Relaxed point defects in In2AlP3 (I-4m2)

Each is one defect in a periodic cell, named by the atoms that it adds and removes. Nearby atoms may have rearranged, and its site needn't be the most stable one. Unless it was free, the lattice is the bulk crystal's, which may come from another functional.

Cr in place of one In atom (Al9CrIn17P27, charge +3, atomic moments summing to 2 μB), loosely relaxed in r2SCAN:
54
Lattice="12.2037 0 0 0 12.2037 0 6.1018 6.1018 8.652" pbc="T T T"
Al 8.129 0.002 0.003
Al 4.065 12.198 0.004
P 6.13 4.049 1.286
P 2.068 4.071 1.269
P 10.193 4.076 1.271
P 2.051 8.137 1.27
P 6.12 8.124 1.272
P 10.194 8.146 1.268
P 2.034 12.197 1.272
P 6.107 12.185 1.276
P 10.18 12.204 1.271
In 2.038 2.001 2.81
In 6.093 1.997 2.81
In 10.164 2.015 2.808
In 2.024 6.084 2.804
In 6.092 6.068 2.808
In 10.162 6.099 2.8
In 6.095 10.138 2.807
In 2.019 10.167 2.829
In 10.162 10.186 2.823
P 4.086 6.123 4.325
P 8.155 6.116 4.323
P 12.219 6.125 4.33
P 4.079 10.176 4.319
P 8.141 10.161 4.32
P 4.077 14.258 4.321
P 8.144 14.25 4.314
P 12.207 14.094 4.424
P 12.202 10.357 4.457
In 8.107 8.12 5.845
In 16.249 8.125 5.846
In 8.146 12.192 5.808
Cr 12.22 12.235 5.842
In 16.248 12.198 5.819
In 8.101 16.257 5.827
In 16.246 16.266 5.836
In 12.183 8.162 5.865
In 12.179 16.254 5.852
P 10.321 12.198 7.247
P 14.1 12.213 7.277
P 10.154 8.14 7.375
P 14.237 8.146 7.378
P 6.096 8.17 7.376
P 6.107 12.236 7.356
P 6.098 16.303 7.366
P 10.154 16.285 7.369
P 14.234 16.294 7.368
Al 18.295 6.113 8.646
Al 6.117 10.195 8.646
Al 10.215 10.159 8.633
Al 14.233 10.168 8.642
Al 10.189 14.227 8.621
Al 6.107 14.251 8.639
Al 14.227 14.255 8.634

Cr in place of one In atom (Al9CrIn17P27, charge +1, atomic moments summing to 2 μB), relaxed in r2SCAN:
54
Lattice="12.2037 0 0 0 12.2037 0 6.1018 6.1018 8.652" pbc="T T T"
Al 4.094 0.008 0.001
Al 8.146 0.01 0.003
P 6.121 4.046 1.285
P 2.066 4.07 1.254
P 10.19 4.07 1.271
P 2.052 8.118 1.262
P 6.12 8.109 1.275
P 10.196 8.127 1.278
P 2.05 12.192 1.262
P 6.122 12.183 1.273
P 10.195 12.196 1.268
In 2.045 2.009 2.798
In 6.092 2.003 2.807
In 10.145 2.005 2.812
In 2.032 6.09 2.804
In 6.092 6.079 2.816
In 10.151 6.095 2.817
In 6.09 10.145 2.796
In 2.031 10.173 2.814
In 10.152 10.186 2.825
P 4.063 6.1 4.32
P 8.127 6.101 4.326
P 12.203 6.119 4.319
P 4.068 10.153 4.321
P 8.124 10.152 4.323
P 4.066 14.249 4.326
P 8.13 14.25 4.327
P 12.203 14.1 4.417
P 12.199 10.357 4.457
In 8.107 8.12 5.843
In 16.263 8.119 5.839
In 8.143 12.194 5.804
Cr 12.228 12.243 5.837
In 16.251 12.193 5.806
In 8.106 16.276 5.843
In 16.258 16.277 5.84
In 12.186 8.158 5.871
In 12.183 16.267 5.864
P 10.324 12.211 7.241
P 14.103 12.213 7.285
P 10.144 8.142 7.373
P 14.234 8.143 7.373
P 6.083 8.161 7.378
P 6.096 12.235 7.365
P 6.081 16.301 7.378
P 10.144 16.292 7.371
P 14.229 16.292 7.373
Al 6.12 6.127 8.642
Al 6.123 10.193 8.638
Al 10.228 10.167 8.623
Al 14.224 10.157 8.644
Al 6.119 14.268 8.644
Al 10.212 14.255 8.628
Al 14.235 14.268 8.648

Cr in place of one In atom (Al9CrIn17P27, charge -1, atomic moments summing to 3.2 μB), relaxed in r2SCAN:
54
Lattice="12.2037 0 0 0 12.2037 0 6.1018 6.1018 8.652" pbc="T T T"
Al 8.155 8.157 0.005
P 2.064 12.189 1.247
P 6.108 4.041 1.291
P 10.177 4.045 1.27
P 2.045 4.063 1.253
P 2.057 8.132 1.268
P 6.124 8.13 1.291
P 10.201 8.117 1.268
P 6.128 12.186 1.268
P 10.198 12.186 1.259
In 2.044 2.028 2.783
In 6.128 2.003 2.82
In 2.011 6.092 2.795
In 6.088 6.085 2.81
In 10.165 6.082 2.803
In 10.184 10.142 2.815
In 6.066 10.159 2.824
In 14.16 10.167 2.824
In 10.244 14.194 2.838
P 4.053 6.11 4.324
P 8.131 6.091 4.325
P 12.196 6.111 4.328
P 4.03 10.189 4.328
P 8.124 10.166 4.314
P 4.085 14.242 4.314
P 8.177 14.215 4.326
P 12.164 10.3 4.381
P 12.297 14.129 4.368
In 8.116 8.131 5.835
In 16.231 8.148 5.837
In 12.161 8.196 5.804
In 8.139 16.248 5.839
In 12.214 16.217 5.806
In 16.252 16.266 5.835
In 8.189 12.176 5.87
Cr 12.194 12.236 5.855
In 16.186 12.219 5.866
P 10.27 12.192 7.348
P 14.104 12.278 7.346
P 10.148 8.149 7.378
P 6.075 8.163 7.365
P 14.197 8.181 7.371
P 6.088 12.225 7.352
P 6.095 16.289 7.365
P 10.182 16.264 7.364
P 14.23 16.303 7.384
Al 6.126 6.122 8.636
Al 10.199 6.099 8.631
Al 14.257 6.138 8.642
Al 6.109 10.199 8.64
Al 10.183 10.199 8.638
Al 14.216 10.227 8.634
Al 6.13 14.247 8.644
Al 10.203 14.207 8.637

Cr in place of one In atom (Al9CrIn17P27, charge -3, atomic moments summing to 3.4 μB), loosely relaxed in r2SCAN:
54
Lattice="12.2037 0 0 0 12.2037 0 6.1018 6.1018 8.652" pbc="T T T"
Al 0.024 0.032 0.004
P 2.056 4.029 1.247
P 10.191 4.039 1.247
P 6.111 4.052 1.264
P 2.063 8.146 1.257
P 6.12 8.13 1.266
P 10.197 8.137 1.258
P 2.056 12.2 1.275
P 6.117 12.201 1.265
P 10.184 12.189 1.263
In 6.096 2.033 2.823
In 10.239 2.023 2.825
In 14.166 2.041 2.85
In 2.004 6.089 2.757
In 6.086 6.099 2.797
In 10.193 6.091 2.774
In 6.081 10.158 2.814
In 10.226 10.15 2.831
In 14.152 10.159 2.83
P 4.031 6.098 4.309
P 8.146 6.1 4.31
P 12.199 6.093 4.325
P 4.032 10.206 4.317
P 8.137 10.191 4.311
P 4.048 14.228 4.337
P 8.157 14.222 4.312
P 12.189 10.286 4.388
P 12.191 14.083 4.392
In 8.129 8.151 5.831
In 12.177 8.196 5.775
In 16.238 8.152 5.825
In 12.203 16.18 5.773
In 8.152 16.262 5.838
In 8.2 12.202 5.893
Cr 12.203 12.177 5.912
In 16.201 12.218 5.911
In 16.261 16.277 5.854
P 6.078 8.156 7.364
P 10.164 8.156 7.374
P 14.199 8.158 7.371
P 6.102 12.212 7.373
P 10.235 12.226 7.357
P 14.156 12.229 7.38
P 6.109 16.291 7.387
P 10.182 16.277 7.371
P 14.208 16.277 7.374
Al 10.181 6.114 8.636
Al 14.26 6.115 8.635
Al 6.138 10.194 8.647
Al 10.184 10.239 8.607
Al 14.248 10.225 8.623
Al 10.195 14.211 8.619
Al 14.263 14.225 8.629
Al 6.139 14.242 8.651

Cr in place of one In atom (Al9CrIn17P27, charge -2, atomic moments summing to 3.6 μB), relaxed in r2SCAN:
54
Lattice="12.2037 0 0 0 12.2037 0 6.1018 6.1018 8.652" pbc="T T T"
P 2.06 4.049 1.253
P 6.126 4.042 1.273
P 10.209 4.045 1.264
P 2.062 8.134 1.262
P 6.126 8.128 1.273
P 10.205 8.139 1.273
P 2.052 12.189 1.266
P 6.118 12.186 1.264
P 10.188 12.187 1.255
In 6.081 2.011 2.817
In 10.219 2.015 2.827
In 14.168 2.026 2.829
In 2.009 6.088 2.782
In 6.09 6.084 2.795
In 10.183 6.089 2.789
In 14.155 10.146 2.842
In 6.078 10.151 2.819
In 10.226 10.157 2.84
P 4.056 6.104 4.32
P 8.14 6.101 4.311
P 12.202 6.109 4.328
P 4.045 10.188 4.33
P 8.136 10.186 4.314
P 4.046 14.222 4.326
P 8.139 14.223 4.31
P 12.193 10.317 4.407
P 12.195 14.113 4.38
In 8.134 8.145 5.827
In 16.235 8.146 5.838
In 12.185 8.21 5.784
In 12.187 16.198 5.781
In 8.132 16.253 5.828
In 16.238 16.256 5.835
In 8.197 12.2 5.884
Cr 12.225 12.218 5.902
In 16.189 12.203 5.896
P 10.259 12.223 7.334
P 6.089 8.161 7.359
P 10.165 8.166 7.372
P 14.205 8.17 7.381
P 6.102 12.225 7.357
P 14.151 12.226 7.378
P 6.088 16.289 7.361
P 10.167 16.282 7.366
P 14.207 16.278 7.374
Al 6.123 6.122 8.642
Al 10.181 6.117 8.634
Al 14.252 6.116 8.632
Al 6.133 10.203 8.638
Al 10.198 10.236 8.619
Al 14.263 10.229 8.638
Al 6.132 14.244 8.647
Al 10.192 14.206 8.617
Al 14.268 14.217 8.638

Cr in place of one In atom (Al9CrIn17P27, atomic moments summing to 2.6 μB), relaxed in r2SCAN:
54
Lattice="12.2037 0 0 0 12.2037 0 6.1018 6.1018 8.652" pbc="T T T"
Al 8.125 8.145 0.001
Al 4.09 8.162 0.015
P 2.068 12.19 1.236
P 10.2 12.194 1.246
P 6.115 4.045 1.306
P 2.051 4.059 1.27
P 10.181 4.06 1.27
P 2.043 8.109 1.258
P 6.116 8.131 1.301
P 10.191 8.116 1.267
P 6.129 12.187 1.27
In 2.015 1.994 2.799
In 6.094 1.999 2.823
In 10.179 1.995 2.815
In 2.017 6.087 2.807
In 6.09 6.089 2.824
In 10.161 6.089 2.814
In 2.042 10.15 2.768
In 6.114 10.166 2.824
In 10.199 10.174 2.806
P 4.053 6.095 4.327
P 8.133 6.104 4.333
P 12.198 6.109 4.335
P 4.067 10.165 4.311
P 8.166 10.179 4.327
P 12.266 10.326 4.346
P 4.053 14.231 4.32
P 8.146 14.239 4.325
P 12.217 14.077 4.399
In 8.124 8.139 5.841
In 16.253 8.132 5.831
In 12.197 8.198 5.827
Cr 12.157 12.174 5.839
In 16.196 12.188 5.837
In 12.178 16.216 5.836
In 8.12 16.265 5.844
In 16.244 16.257 5.838
In 8.18 12.206 5.852
P 14.075 12.227 7.308
P 6.085 8.168 7.366
P 10.166 8.183 7.369
P 14.226 8.16 7.374
P 6.083 12.224 7.353
P 10.292 12.267 7.352
P 6.081 16.291 7.367
P 10.155 16.295 7.379
P 14.214 16.283 7.376
Al 6.13 6.126 8.626
Al 10.208 6.135 8.631
Al 14.251 6.116 8.641
Al 6.118 10.197 8.644
Al 14.214 10.188 8.645
Al 6.115 14.252 8.635
Al 10.209 10.213 8.651

Zn in place of one In atom (Al9In17P27Zn, charge -1), relaxed in r2SCAN:
54
Lattice="12.2037 0 0 0 12.2037 0 6.1018 6.1018 8.652" pbc="T T T"
Al 0.02 0.024 0.014
Al 4.079 0.017 0.004
Al 8.154 0.017 0.008
Al 0.025 4.101 0.006
Al 0.024 8.154 0.015
P 6.126 4.047 1.279
P 10.197 4.05 1.281
P 2.063 4.052 1.275
P 2.064 8.135 1.284
P 6.125 8.119 1.28
P 10.196 8.135 1.29
P 2.053 12.188 1.289
P 6.117 12.185 1.279
P 10.191 12.189 1.283
In 6.086 2.014 2.819
In 10.196 2.011 2.848
In 14.184 2.017 2.847
In 2.021 6.089 2.808
In 6.095 6.081 2.811
In 10.173 6.088 2.811
In 6.09 10.147 2.819
In 10.208 10.166 2.86
In 14.177 10.159 2.861
P 4.065 6.105 4.333
P 8.136 6.102 4.331
P 12.203 6.111 4.342
P 4.06 10.177 4.333
P 8.134 10.175 4.332
P 4.056 14.231 4.335
P 8.13 14.23 4.331
P 12.194 10.307 4.437
P 12.193 14.127 4.409
In 8.123 8.137 5.848
In 12.189 8.186 5.828
In 12.185 16.225 5.824
In 8.119 16.26 5.847
In 16.248 16.263 5.849
In 16.249 8.139 5.85
In 8.169 12.198 5.875
Zn 12.2 12.224 5.878
In 16.209 12.198 5.88
P 10.268 12.222 7.307
P 14.125 12.224 7.333
P 6.087 8.163 7.386
P 10.158 8.16 7.386
P 14.22 8.162 7.393
P 6.091 12.234 7.378
P 6.085 16.297 7.387
P 10.155 16.287 7.384
P 14.218 16.287 7.389
Al 10.201 10.222 8.628
Al 14.255 10.222 8.639
Al 10.197 14.22 8.631
Al 14.258 14.223 8.642

Zn in place of one In atom (Al9In17P27Zn, charge +1), relaxed in r2SCAN:
54
Lattice="12.2037 0 0 0 12.2037 0 6.1018 6.1018 8.652" pbc="T T T"
Al 4.108 4.115 0.009
Al 8.138 4.098 0.016
Al 4.038 8.184 0.146
Al 8.204 8.18 0.15
Al 12.212 8.211 0.08
P 2.09 12.206 1.108
P 10.142 12.201 1.107
P 2.053 4.075 1.237
P 10.194 4.07 1.241
P 6.118 12.178 1.238
P 6.124 4.038 1.285
P 6.124 8.15 1.354
P 1.984 8.232 1.445
P 10.253 8.23 1.463
In 2.114 1.999 2.66
In 10.083 1.992 2.665
In 6.097 1.994 2.803
In 2.046 6.081 2.816
In 6.106 6.075 2.817
In 10.15 6.067 2.822
In 6.1 10.191 2.852
In 10.186 10.396 2.888
In 14.21 10.386 2.876
P 12.206 13.694 4.01
P 12.209 5.747 4.307
P 4.073 6.079 4.324
P 8.136 6.083 4.338
P 12.209 11.434 4.266
P 4.051 14.213 4.294
P 8.149 14.217 4.297
P 4.056 10.229 4.365
P 8.146 10.229 4.374
In 8.106 8.134 5.798
In 16.275 8.131 5.782
In 12.177 15.77 5.839
In 8.11 16.23 5.826
In 16.252 16.232 5.819
In 8.144 12.243 5.905
In 16.227 12.238 5.904
In 12.185 7.577 6.035
Zn 12.196 12.101 6.488
P 6.085 8.202 7.334
P 10.145 8.171 7.339
P 14.241 8.158 7.325
P 14.214 16.186 7.348
P 6.087 12.301 7.422
P 10.156 16.203 7.354
P 6.079 16.28 7.353
P 10.146 12.292 7.487
P 14.244 12.271 7.504
Al 6.118 6.144 8.548
Al 10.228 6.078 8.574
Al 14.199 6.061 8.565
Al 6.12 10.227 8.617

Pd in place of one In atom (Al9In17P27Pd, charge -1, atomic moments summing to 1.3 μB), relaxed in r2SCAN:
54
Lattice="12.2037 0 0 0 12.2037 0 6.1018 6.1018 8.652" pbc="T T T"
Al 4.088 8.155 0.009
P 2.071 12.189 1.236
P 10.198 12.187 1.24
P 2.047 4.044 1.276
P 6.113 4.049 1.302
P 10.189 4.052 1.267
P 2.051 8.115 1.255
P 6.119 8.14 1.302
P 10.191 8.119 1.255
P 6.13 12.194 1.265
In 6.086 2.005 2.825
In 2.014 6.086 2.796
In 6.095 6.094 2.818
In 10.171 6.09 2.801
In 2.01 10.141 2.782
In 6.12 10.174 2.832
In 10.236 10.163 2.814
In 10.198 14.191 2.825
In 14.176 14.191 2.826
P 4.055 6.098 4.324
P 8.142 6.112 4.329
P 12.199 6.098 4.332
P 4.066 10.174 4.312
P 8.178 10.193 4.326
P 12.269 10.325 4.348
P 4.045 14.226 4.321
P 8.143 14.234 4.323
P 12.199 14.053 4.422
In 16.25 8.141 5.83
In 8.141 8.154 5.837
In 12.202 8.214 5.794
In 12.18 16.189 5.815
In 8.127 16.264 5.838
In 16.24 16.253 5.835
Pd 12.12 12.127 5.872
In 8.206 12.211 5.88
In 16.17 12.189 5.86
P 6.083 12.218 7.345
P 14.069 12.229 7.315
P 6.093 8.169 7.359
P 10.18 8.198 7.366
P 14.22 8.17 7.374
P 10.279 12.282 7.38
P 6.083 16.287 7.362
P 10.159 16.301 7.377
P 14.211 16.278 7.376
Al 6.133 6.125 8.625
Al 10.206 6.146 8.623
Al 14.253 6.118 8.631
Al 6.124 10.2 8.643
Al 10.199 10.244 8.646
Al 14.218 10.212 8.639
Al 6.121 14.241 8.634
Al 14.228 14.225 8.64

Pd in place of one In atom (Al9In17P27Pd, charge +1), relaxed in r2SCAN:
54
Lattice="12.2037 0 0 0 12.2037 0 6.1018 6.1018 8.652" pbc="T T T"
Al 4.119 4.13 0.022
Al 8.085 4.051 0.008
Al 8.092 8.151 0.005
Al 4.098 8.218 0.056
P 2.089 12.201 1.215
P 10.213 12.2 1.233
P 2.04 4.059 1.287
P 6.113 4.066 1.335
P 10.183 4.072 1.275
P 2.045 8.093 1.252
P 10.188 8.104 1.25
P 6.118 8.157 1.334
P 6.148 12.208 1.28
In 2.099 10.147 2.719
In 6.081 2.007 2.839
In 2.031 6.085 2.822
In 6.099 6.111 2.85
In 10.158 6.096 2.823
In 6.162 10.198 2.844
In 10.232 10.18 2.786
In 2.005 14.168 2.812
In 10.139 14.178 2.809
P 4.061 6.093 4.34
P 8.144 6.128 4.347
P 12.203 6.104 4.333
P 4.097 10.16 4.303
P 8.225 10.208 4.337
P 12.362 10.371 4.302
P 4.042 14.226 4.333
P 8.139 14.269 4.341
P 12.194 14.003 4.435
In 16.279 8.133 5.828
In 8.146 8.165 5.845
In 12.22 8.211 5.831
In 16.176 12.172 5.823
In 16.241 16.254 5.843
Pd 12.106 12.096 5.853
In 8.207 12.234 5.852
In 12.172 16.189 5.858
In 8.124 16.296 5.859
P 6.087 12.222 7.344
P 14.028 12.215 7.292
P 6.106 8.173 7.36
P 10.191 8.223 7.364
P 14.249 8.156 7.365
P 10.338 12.349 7.398
P 6.078 16.292 7.364
P 10.159 16.327 7.391
P 14.212 16.28 7.377
Al 6.144 6.13 8.611
Al 14.252 6.113 8.638
Al 10.237 6.171 8.63
Al 6.118 10.193 8.639
Al 6.115 14.254 8.624

Pd in place of one In atom (Al9In17P27Pd, charge -3), relaxed in r2SCAN:
54
Lattice="12.2037 0 0 0 12.2037 0 6.1018 6.1018 8.652" pbc="T T T"
P 2.065 4.041 1.246
P 6.129 4.044 1.264
P 10.223 4.039 1.259
P 2.073 8.142 1.253
P 6.126 8.13 1.265
P 10.207 8.146 1.267
P 2.05 12.186 1.277
P 6.111 12.185 1.261
P 10.187 12.186 1.253
In 6.071 2.016 2.816
In 10.25 2.013 2.847
In 2.008 6.09 2.762
In 6.094 6.087 2.786
In 10.195 6.092 2.775
In 6.078 10.148 2.823
In 14.109 2.031 2.858
In 14.096 10.132 2.869
In 10.278 10.153 2.861
P 4.056 6.103 4.312
P 8.147 6.104 4.305
P 12.207 6.104 4.321
P 4.035 10.194 4.326
P 8.148 10.197 4.308
P 4.03 14.218 4.322
P 8.137 14.221 4.305
P 12.189 10.412 4.481
P 12.18 14.01 4.451
In 12.191 8.238 5.742
In 12.187 16.16 5.739
In 8.146 8.156 5.819
In 16.234 8.152 5.832
In 8.138 16.25 5.824
In 16.233 16.251 5.833
In 8.211 12.205 5.904
In 16.161 12.202 5.916
Pd 12.214 12.185 5.987
P 10.283 12.232 7.316
P 6.095 8.162 7.351
P 10.178 8.175 7.363
P 14.203 8.173 7.375
P 6.097 12.223 7.351
P 14.125 12.224 7.376
P 6.091 16.292 7.357
P 10.175 16.282 7.357
P 14.198 16.274 7.367
Al 6.127 6.124 8.647
Al 10.17 6.121 8.627
Al 14.252 6.116 8.626
Al 6.143 10.209 8.633
Al 14.272 10.244 8.629
Al 10.198 10.263 8.6
Al 6.139 14.239 8.645
Al 10.191 14.191 8.598
Al 14.271 14.198 8.625

Pd in place of one In atom (Al9In17P27Pd, charge -2, atomic moments summing to 0.7 μB), relaxed in r2SCAN:
54
Lattice="12.2037 0 0 0 12.2037 0 6.1018 6.1018 8.652" pbc="T T T"
P 6.109 4.046 1.282
P 10.183 4.033 1.266
P 2.042 4.052 1.253
P 2.066 8.136 1.261
P 6.129 8.136 1.285
P 10.203 8.118 1.265
P 2.061 12.186 1.253
P 6.124 12.188 1.262
P 10.196 12.183 1.257
In 2.001 2.026 2.813
In 6.122 2.008 2.818
In 2.009 6.093 2.779
In 6.091 6.09 2.801
In 10.179 6.079 2.792
In 10.22 10.132 2.831
In 6.061 10.161 2.829
In 14.108 10.154 2.841
In 10.266 14.184 2.863
P 4.054 6.111 4.319
P 8.139 6.094 4.319
P 12.201 6.098 4.327
P 4.015 10.202 4.325
P 8.13 10.178 4.311
P 4.079 14.238 4.313
P 8.172 14.208 4.327
P 12.156 10.36 4.417
P 12.29 14.061 4.422
In 8.124 8.142 5.829
In 12.159 8.22 5.765
In 16.225 8.159 5.83
In 8.148 16.245 5.836
In 12.216 16.182 5.786
In 16.251 16.262 5.834
In 8.214 12.175 5.9
Pd 12.194 12.202 5.905
In 16.168 12.224 5.887
P 6.09 12.219 7.347
P 10.29 12.201 7.343
P 14.092 12.296 7.335
P 6.076 8.163 7.357
P 10.156 8.16 7.371
P 14.189 8.192 7.364
P 6.099 16.285 7.361
P 10.189 16.261 7.365
P 14.226 16.304 7.382
Al 6.128 6.121 8.637
Al 10.189 6.106 8.624
Al 14.257 6.145 8.635
Al 6.114 10.203 8.638
Al 10.175 10.228 8.625
Al 14.217 10.256 8.615
Al 6.136 14.237 8.645
Al 10.202 14.183 8.624
Al 14.265 14.245 8.645

Pd in place of one In atom (Al9In17P27Pd, atomic moments summing to 0.6 μB), relaxed in r2SCAN:
54
Lattice="12.2037 0 0 0 12.2037 0 6.1018 6.1018 8.652" pbc="T T T"
Al 4.086 4.1 0.019
Al 4.103 8.146 0.024
Al 8.105 8.176 0.015
P 2.079 12.186 1.216
P 10.21 12.186 1.24
P 6.096 4.046 1.327
P 2.025 4.065 1.263
P 10.167 4.059 1.263
P 2.046 8.109 1.253
P 6.113 8.146 1.331
P 10.183 8.099 1.251
P 6.137 12.193 1.27
In 2.046 1.997 2.767
In 2.014 6.091 2.803
In 6.09 6.093 2.838
In 10.156 6.083 2.814
In 1.992 10.155 2.764
In 6.093 10.187 2.845
In 10.199 10.152 2.794
In 6.125 14.196 2.834
In 10.218 14.174 2.823
P 4.048 6.108 4.329
P 8.135 6.098 4.34
P 12.194 6.101 4.326
P 4.032 10.179 4.317
P 8.166 10.172 4.325
P 4.073 14.244 4.313
P 8.184 14.227 4.334
P 12.24 10.343 4.351
P 12.303 14.057 4.394
In 8.128 8.137 5.844
In 16.239 8.146 5.832
In 12.177 8.206 5.807
In 16.154 12.209 5.834
In 12.206 16.194 5.825
In 8.142 16.258 5.849
In 16.252 16.267 5.835
In 8.218 12.187 5.859
Pd 12.14 12.181 5.857
P 6.082 12.219 7.334
P 14.021 12.275 7.319
P 6.08 8.166 7.355
P 10.166 8.179 7.373
P 14.204 8.177 7.365
P 10.323 12.239 7.399
P 6.093 16.282 7.359
P 10.183 16.275 7.372
P 14.227 16.301 7.38
Al 6.136 6.122 8.613
Al 10.22 6.121 8.618
Al 14.254 6.133 8.639
Al 6.101 10.193 8.629
Al 14.169 10.193 8.646
Al 6.117 14.243 8.629

Cu in place of one Al atom (Al8CuIn18P27, charge -2), loosely relaxed in r2SCAN:
54
Lattice="12.2037 0 0 0 12.2037 0 6.1018 6.1018 8.652" pbc="T T T"
Cu 0.03 0.026 0.002
Al 4.061 12.22 0.044
Al 8.19 12.222 0.032
P 2.015 12.18 1.2
P 10.255 12.176 1.181
P 2.049 4.049 1.264
P 10.19 4.05 1.262
P 6.119 4.059 1.277
P 2.054 8.113 1.27
P 6.121 8.116 1.277
P 10.188 8.111 1.269
P 6.133 12.19 1.267
In 2.043 1.95 2.748
In 10.151 1.94 2.74
In 10.148 10.211 2.748
In 6.102 2.009 2.824
In 2.029 6.075 2.811
In 6.086 6.085 2.839
In 10.132 6.074 2.811
In 2.045 10.207 2.756
In 6.101 10.164 2.817
P 12.188 6.089 4.321
P 4.059 10.162 4.322
P 8.149 10.158 4.319
P 12.203 10.159 4.288
P 12.204 14.228 4.282
P 4.056 14.255 4.324
P 8.154 14.255 4.32
P 4.054 6.105 4.355
P 8.123 6.102 4.361
In 12.172 8.133 5.831
In 8.108 12.203 5.817
In 12.186 12.192 5.803
In 16.265 12.206 5.824
In 12.173 16.237 5.831
In 8.048 8.145 5.896
In 16.307 8.149 5.889
In 8.039 16.251 5.901
In 16.314 16.254 5.894
P 6.076 8.119 7.445
P 10.148 8.151 7.379
P 14.21 8.156 7.371
P 6.086 12.236 7.375
P 10.159 12.224 7.363
P 14.217 12.225 7.364
P 10.147 16.295 7.378
P 14.212 16.293 7.371
P 6.075 16.357 7.463
Al 6.118 10.166 8.598
Al 10.181 10.183 8.646
Al 14.257 10.184 8.646
Al 6.118 14.293 8.609
Al 10.183 14.259 8.646
Al 14.258 14.26 8.646

Cu in place of one Al atom (Al8CuIn18P27), loosely relaxed in r2SCAN:
54
Lattice="12.2037 0 0 0 12.2037 0 6.1018 6.1018 8.652" pbc="T T T"
Cu 0.01 0.009 0.002
Al 0.014 4.103 0.015
Al 8.15 4.094 0.007
Al 8.14 12.206 0.031
P 2.055 8.115 1.248
P 2.035 12.212 1.156
P 10.228 12.199 1.187
P 2.07 4.079 1.278
P 6.121 4.057 1.287
P 10.182 4.074 1.285
P 6.116 8.109 1.275
P 10.183 8.111 1.264
P 6.108 12.184 1.295
In 1.992 10.168 2.737
In 2.023 1.992 2.751
In 6.096 2.015 2.825
In 10.144 1.976 2.753
In 2.042 6.095 2.822
In 6.104 6.083 2.829
In 10.145 6.09 2.833
In 6.085 10.137 2.814
In 10.145 10.174 2.753
P 12.213 6.115 4.319
P 4.044 10.148 4.321
P 8.134 10.156 4.317
P 12.196 10.186 4.285
P 4.053 14.239 4.326
P 8.146 14.249 4.322
P 12.204 14.235 4.281
P 4.082 6.098 4.357
P 8.13 6.102 4.362
In 12.194 8.146 5.819
In 8.115 12.198 5.817
In 12.183 12.209 5.813
In 16.238 12.189 5.828
In 12.189 16.251 5.807
In 8.091 8.125 5.892
In 16.27 8.096 5.907
In 8.076 16.247 5.891
In 16.275 16.25 5.889
P 6.08 12.211 7.347
P 10.178 8.171 7.363
P 14.215 8.158 7.393
P 10.157 12.224 7.355
P 14.209 12.219 7.365
P 10.175 16.287 7.357
P 14.21 16.287 7.377
P 6.109 8.139 7.489
P 6.095 16.331 7.455
Al 10.203 6.117 8.629
Al 10.195 10.196 8.646
Al 6.103 14.244 8.61
Al 14.244 14.246 8.646
Al 10.193 14.254 8.633

Cu in place of one Al atom (Al8CuIn18P27, charge +2, atomic moments summing to 1.2 μB), relaxed in r2SCAN:
54
Lattice="12.2037 0 0 0 12.2037 0 6.1018 6.1018 8.652" pbc="T T T"
Al 12.201 4.101 0.022
Al 0.015 8.131 0.016
P 2.029 12.187 1.173
P 10.231 12.204 1.164
P 2.057 4.068 1.267
P 6.114 4.058 1.282
P 10.165 4.074 1.272
P 2.072 8.108 1.273
P 6.128 8.115 1.284
P 10.181 8.114 1.271
P 6.125 12.192 1.282
In 2.013 2 2.77
In 6.087 2.016 2.81
In 10.144 1.995 2.769
In 2.035 6.073 2.831
In 6.095 6.079 2.814
In 10.14 6.083 2.834
In 2.023 10.15 2.773
In 6.102 10.146 2.8
In 10.171 10.163 2.765
P 12.204 6.105 4.32
P 4.079 10.185 4.322
P 8.147 10.166 4.318
P 12.211 10.189 4.292
P 8.132 14.233 4.319
P 12.198 14.228 4.283
P 4.064 14.252 4.326
P 4.085 6.113 4.351
P 8.124 6.095 4.359
In 12.172 8.138 5.811
In 8.116 12.189 5.832
In 12.179 12.2 5.829
In 16.246 12.208 5.843
In 12.182 16.245 5.808
In 8.099 8.113 5.873
In 16.25 8.128 5.87
In 8.095 16.243 5.872
In 16.263 16.277 5.878
P 10.168 8.158 7.375
P 14.208 8.177 7.368
P 6.088 12.228 7.36
P 10.157 12.215 7.361
P 14.215 12.233 7.359
P 10.174 16.267 7.37
P 14.213 16.287 7.371
P 6.083 8.133 7.471
P 6.101 16.335 7.477
Al 10.202 6.099 8.622
Al 14.231 6.121 8.626
Al 10.186 10.186 8.647
Al 14.231 10.204 8.647
Al 10.201 14.231 8.647
Al 14.243 14.246 8.647
Cu 6.121 6.122 8.651

Cu in place of one Al atom (Al8CuIn18P27, charge -1, atomic moments summing to 0.6 μB), loosely relaxed in r2SCAN:
54
Lattice="12.2037 0 0 0 12.2037 0 6.1018 6.1018 8.652" pbc="T T T"
Al 8.147 12.214 0.024
P 2.025 12.203 1.17
P 10.213 12.19 1.183
P 2.055 4.068 1.27
P 6.115 4.058 1.282
P 10.177 4.062 1.271
P 2.046 8.107 1.258
P 6.112 8.111 1.277
P 10.177 8.106 1.266
P 6.109 12.186 1.28
In 10.14 1.963 2.746
In 2.003 10.182 2.739
In 10.138 10.191 2.744
In 2.026 1.981 2.751
In 6.092 2.013 2.823
In 2.027 6.085 2.822
In 6.086 6.084 2.834
In 10.129 6.081 2.821
In 6.084 10.15 2.814
P 12.189 6.099 4.32
P 4.04 10.149 4.32
P 8.133 10.153 4.316
P 12.188 10.171 4.281
P 4.047 14.244 4.322
P 12.194 14.228 4.279
P 8.142 14.25 4.32
P 4.06 6.096 4.359
P 8.117 6.1 4.361
In 12.177 8.141 5.819
In 8.106 12.2 5.814
In 12.176 12.198 5.805
In 16.243 12.195 5.824
In 12.173 16.242 5.817
In 8.072 8.134 5.89
In 16.276 8.115 5.901
In 8.057 16.249 5.893
In 16.283 16.248 5.894
P 10.159 8.167 7.37
P 14.199 8.158 7.381
P 6.075 12.219 7.357
P 10.149 12.226 7.357
P 14.203 12.222 7.361
P 10.154 16.288 7.368
P 14.198 16.286 7.373
P 6.092 8.136 7.471
P 6.079 16.324 7.454
Cu 6.108 6.112 8.649
Al 6.111 10.194 8.641
Al 10.185 10.195 8.646
Al 14.246 10.192 8.649
Al 6.103 14.258 8.613
Al 10.182 14.255 8.642
Al 14.244 14.252 8.645
Al 10.184 6.121 8.65
